Relaxed surfaces of YZr2HLi2Mn2N6 (Cm)

Miller indices refer to the conventional cell with roughly a = 5.8 Å, b = 10.0 Å, c = 5.5 Å, beta = 89.5°. A slab's termination, or an adsorbate's site, needn't be the most stable one. Unless it was free, the lattice is the bulk crystal's, which may come from another functional.

A (20-1) slab (5 H, 10 Li, 10 Mn, 30 N, 5 Y and 10 Zr atoms), relaxed in r2SCAN with the first 19 atoms held:
70
Lattice="8.0847 0 0 1.6898 7.9062 0 0 0 26.4647" pbc="T T F"
H 5.735 4.639 11.352
Li 8.403 2.149 12.625
Li 3.858 7.768 12.625
N 8.299 4.323 12.799
N 5.962 7.212 12.799
N 2.266 1.832 12.868
Zr 4.562 1.463 13.053
Zr 2.384 4.156 13.053
Y 8.266 6.686 13.097
N 6.69 1.302 13.195
N 2.672 6.27 13.195
N 4.632 3.747 13.276
Mn 6.629 3.502 13.528
Mn 4.81 5.75 13.528
H 1.998 1.616 13.84
Li 8.206 4.746 15.113
Li 6.356 7.033 15.113
N 4.562 1.3 15.287
N 2.225 4.189 15.287
Li 6.098 0.186 7.574
Li 1.456 5.925 7.574
N 9.717 7.86 7.896
N 6.011 2.451 7.984
Y 5.904 4.775 8.013
N 3.654 5.365 7.984
Mn 4.242 1.678 8.222
Mn 2.527 3.798 8.222
N 2.255 1.824 8.281
Zr 8.056 2.178 8.323
N 8.467 4.328 8.309
Zr 3.814 7.423 8.323
N 6.002 7.375 8.309
H 9.312 7.533 8.796
Li 5.797 2.871 10.071
Li 4.019 5.07 10.07
N 8.046 2.318 10.391
N 6.006 4.858 10.357
N 3.948 7.384 10.391
Zr 8.329 4.523 10.462
Zr 6.165 7.199 10.462
Y 2.383 1.927 10.596
N 4.726 1.399 10.842
N 2.356 4.33 10.842
N 8.389 6.786 10.805
Mn 6.839 0.885 11.068
Mn 2.295 6.503 11.068
N 8.325 6.733 15.396
Zr 6.734 1.131 15.482
Zr 2.514 6.348 15.48
Y 4.423 3.578 15.589
N 6.997 3.266 15.7
N 4.656 6.159 15.7
N 0.878 0.71 15.948
Mn 2.909 0.589 16.089
Mn 1.185 2.721 16.09
H 8.028 6.493 16.353
N 6.569 1.229 17.844
Zr 6.925 3.407 17.767
Zr 4.778 6.059 17.767
N 2.576 6.166 17.845
Li 4.515 1.772 17.852
N 4.614 3.731 17.941
Li 2.678 4.041 17.859
N 3.429 0.167 18.064
N 0.88 3.315 18.065
Y 0.72 0.582 18.189
N 6.93 5.605 18.262
Mn 8.882 5.446 18.371
Mn 7.183 7.546 18.372
H 4.503 3.638 18.959

A (20-1) slab (5 H, 10 Li, 10 Mn, 30 N, 5 Y and 10 Zr atoms), relaxed in r2SCAN with the first 28 atoms held:
70
Lattice="8.0847 0 0 1.6898 7.9062 0 0 0 27.4265" pbc="T T F"
Li 5.905 2.885 11.411
Li 4.055 5.172 11.411
N 8.009 2.328 11.585
N 3.951 7.346 11.585
N 6.003 4.855 11.654
Zr 8.299 4.485 11.838
Zr 6.121 7.178 11.838
Y 2.228 1.802 11.883
N 4.719 1.387 11.98
N 2.342 4.325 11.98
N 8.369 6.769 12.061
Mn 6.857 0.867 12.314
Mn 2.281 6.525 12.314
H 5.735 4.639 12.625
Li 8.403 2.149 13.898
Li 3.858 7.768 13.898
N 2.266 1.832 14.142
N 8.299 4.323 14.073
N 5.962 7.212 14.073
Zr 4.562 1.463 14.326
Zr 2.384 4.156 14.326
Y 8.266 6.686 14.371
N 6.69 1.302 14.468
N 4.632 3.747 14.549
N 2.672 6.27 14.468
Mn 6.629 3.502 14.801
Mn 4.81 5.75 14.801
H 1.998 1.616 15.113
Li 6.092 0.255 8.711
Li 1.523 5.905 8.711
N 9.756 7.891 9.027
N 6.035 2.412 9.207
N 3.62 5.397 9.207
Y 5.826 4.712 9.317
Zr 8.086 2.194 9.515
N 8.596 4.29 9.51
Zr 3.836 7.448 9.515
N 5.992 7.51 9.51
N 2.302 1.862 9.58
Mn 4.294 1.645 9.727
Mn 2.506 3.856 9.727
H 9.337 7.552 9.918
H 4.095 3.312 10.132
Li 8.266 4.697 16.316
Li 6.321 7.101 16.317
N 4.579 1.254 16.5
N 2.184 4.216 16.5
N 8.309 6.721 16.63
Zr 6.747 1.13 16.839
Zr 2.515 6.362 16.839
N 7.009 3.26 16.939
Y 4.368 3.533 16.915
N 4.653 6.173 16.939
N 0.901 0.729 17.237
Mn 2.947 0.604 17.432
Mn 1.206 2.756 17.432
H 7.955 6.435 17.555
Zr 6.853 3.454 19.033
Zr 4.809 5.98 19.033
N 6.584 1.24 19.063
N 4.714 3.813 19.143
N 2.589 6.179 19.063
N 3.438 0.186 19.366
N 0.9 3.323 19.366
N 6.974 5.641 19.435
Y 0.75 0.607 19.482
Li 4.46 1.906 19.522
Li 2.796 3.962 19.523
Mn 8.902 5.421 19.555
Mn 7.162 7.572 19.556

A (001) slab (2 H, 4 Li, 4 Mn, 12 N, 2 Y and 4 Zr atoms), relaxed in r2SCAN with the first 11 atoms held:
28
Lattice="5.7886 0 0 -2.8943 5.0843 0 0 0 25.1891" pbc="T T F"
N 1.907 0 11.131
N 4.727 1.858 11.12
N 1.833 3.227 11.12
H 2.566 0 11.923
Li 1.026 1.471 12.137
Li -1.869 3.614 12.137
Mn 4.426 1.446 13.053
Mn 1.531 3.638 13.053
N 0.562 1.89 14.03
N 3.457 3.195 14.03
N 3.494 0 14.125
Mn 4.717 1.675 7.765
Mn 1.823 3.409 7.765
N 0.766 1.91 8.602
N 3.661 3.174 8.602
N 3.876 0 8.659
Y 5.788 0 9.924
Zr 2.917 1.709 9.995
Zr 0.023 3.375 9.995
Zr 2.575 1.742 15.348
Zr -0.319 3.344 15.347
Y 5.423 0.001 15.48
N 4.433 1.865 16.478
N 1.539 3.221 16.478
N 1.528 0.001 16.686
H 2.337 0.001 17.316
Li 0.544 1.787 17.459
Li 3.438 3.3 17.459
